Relaxed structures: Pm-3m NiAl(110) on P63/mmc Hf(0001)

4 cells of NiAl(110) on 5 of Hf(0001), with [001] along [1-100]; the film is strained by −1.5% and −3.5% in the plane and +1.9% along its normal. The learned potential PET-MAD placed the film on the substrate, for up to three pairs of terminations. DFT then relaxed up to 6 Å on each side of the interface, with the rest of the substrate held and the rest of the film rigid, and the same atoms of each slab alone.

The interface (24 Al, 25 Hf and 24 Ni atoms), relaxed in r2SCAN+rVV10:
73
Lattice="0 5.5126 0 -7.9568 -2.7563 0 0 0 35.84" pbc="T T F"
Hf -6.369 -1.838 6.543
Hf -4.778 0.919 6.543
Hf -1.595 0.919 6.543
Hf -3.186 3.675 6.543
Hf -0.004 3.675 6.543
Hf -4.775 -0.92 8.964
Hf -6.366 1.836 8.964
Hf -3.183 1.836 8.964
Hf -0.001 1.836 8.964
Hf -1.592 4.593 8.964
Hf -6.365 -1.837 11.526
Hf -4.774 0.919 11.526
Hf -1.591 0.919 11.526
Hf -3.183 3.675 11.526
Hf 0 3.675 11.526
Hf -7.926 -0.915 14.028
Hf -6.395 1.842 14.031
Hf -3.181 1.888 14.046
Hf -4.743 -0.952 14.067
Hf -1.621 4.563 14.064
Hf -4.772 0.932 16.436
Hf -1.596 0.93 16.434
Hf -6.373 -1.872 16.523
Hf -7.952 0.884 16.522
Hf -3.183 3.637 16.688
Ni -3.182 0.887 18.805
Ni -7.261 -1.857 18.911
Al -5.153 -0.517 18.914
Ni -7.058 0.898 18.909
Al -5.147 2.321 18.913
Al -1.217 2.321 18.914
Al -1.207 4.996 18.915
Ni -3.181 3.668 19.212
Al -7.16 -0.478 20.98
Ni -5.17 0.899 20.984
Ni -1.191 0.9 20.985
Al -7.159 2.277 20.979
Ni -5.179 3.658 21.018
Ni -1.184 3.657 21.018
Al -3.18 -0.446 21.061
Al -3.181 2.248 21.053
Ni -7.148 -1.855 23.062
Al -5.173 -0.475 23.07
Ni -7.168 0.899 23.062
Ni -3.179 0.901 23.086
Al -5.173 2.275 23.07
Al -1.186 2.275 23.069
Ni -3.18 3.656 23.115
Al -1.186 5.038 23.07
Al -7.159 -0.478 25.134
Al -3.18 -0.478 25.134
Ni -5.169 0.9 25.143
Ni -1.191 0.9 25.143
Al -7.159 2.278 25.134
Al -3.18 2.278 25.134
Ni -5.169 3.656 25.143
Ni -1.191 3.656 25.143
Ni -7.158 -1.857 27.151
Al -5.169 -0.478 27.195
Ni -7.158 0.9 27.151
Ni -3.18 0.9 27.151
Al -5.169 2.278 27.195
Al -1.191 2.278 27.195
Ni -3.18 3.656 27.151
Al -1.191 5.035 27.195
Ni -5.17 0.9 29.155
Ni -1.192 0.9 29.155
Ni -5.17 3.656 29.155
Ni -1.192 3.656 29.155
Al -7.159 -0.477 29.323
Al -3.181 -0.477 29.323
Al -7.159 2.279 29.323
Al -3.181 2.279 29.323

The strained slab of Pm-3m NiAl(110) alone (24 Al and 24 Ni atoms), relaxed in r2SCAN+rVV10:
48
Lattice="0 5.5126 0 -7.9568 -2.7563 0 0 0 24" pbc="T T F"
Al -5.168 -0.496 6.722
Al -5.168 2.26 6.722
Al -1.189 2.26 6.722
Al -1.189 5.017 6.722
Ni -7.157 -1.874 6.96
Ni -7.157 0.882 6.96
Ni -3.179 0.882 6.96
Ni -3.179 3.639 6.96
Al -7.157 -0.496 8.906
Al -3.178 -0.496 8.906
Ni -5.168 0.882 8.902
Ni -1.189 0.882 8.902
Al -7.157 2.26 8.906
Al -3.178 2.26 8.906
Ni -5.167 3.638 8.902
Ni -1.189 3.639 8.902
Ni -7.156 -1.874 10.958
Al -5.167 -0.496 10.961
Ni -7.156 0.882 10.958
Ni -3.178 0.882 10.958
Al -5.167 2.26 10.961
Al -1.188 2.26 10.961
Ni -3.178 3.639 10.958
Al -1.188 5.017 10.961
Al -7.155 -0.496 13.019
Al -3.177 -0.496 13.019
Ni -5.166 0.882 13.028
Ni -1.188 0.882 13.028
Al -7.155 2.26 13.019
Al -3.177 2.26 13.019
Ni -5.166 3.638 13.028
Ni -1.188 3.638 13.028
Ni -7.155 -1.875 15.036
Ni -7.155 0.882 15.036
Ni -3.176 0.882 15.036
Ni -3.176 3.638 15.036
Al -5.166 -0.496 15.081
Al -5.166 2.26 15.081
Al -1.187 2.261 15.081
Al -1.187 5.017 15.081
Ni -5.167 0.882 17.04
Ni -1.188 0.882 17.04
Ni -5.167 3.639 17.04
Ni -1.188 3.639 17.04
Al -7.156 -0.495 17.209
Al -3.177 -0.495 17.209
Al -7.156 2.261 17.209
Al -3.177 2.261 17.209
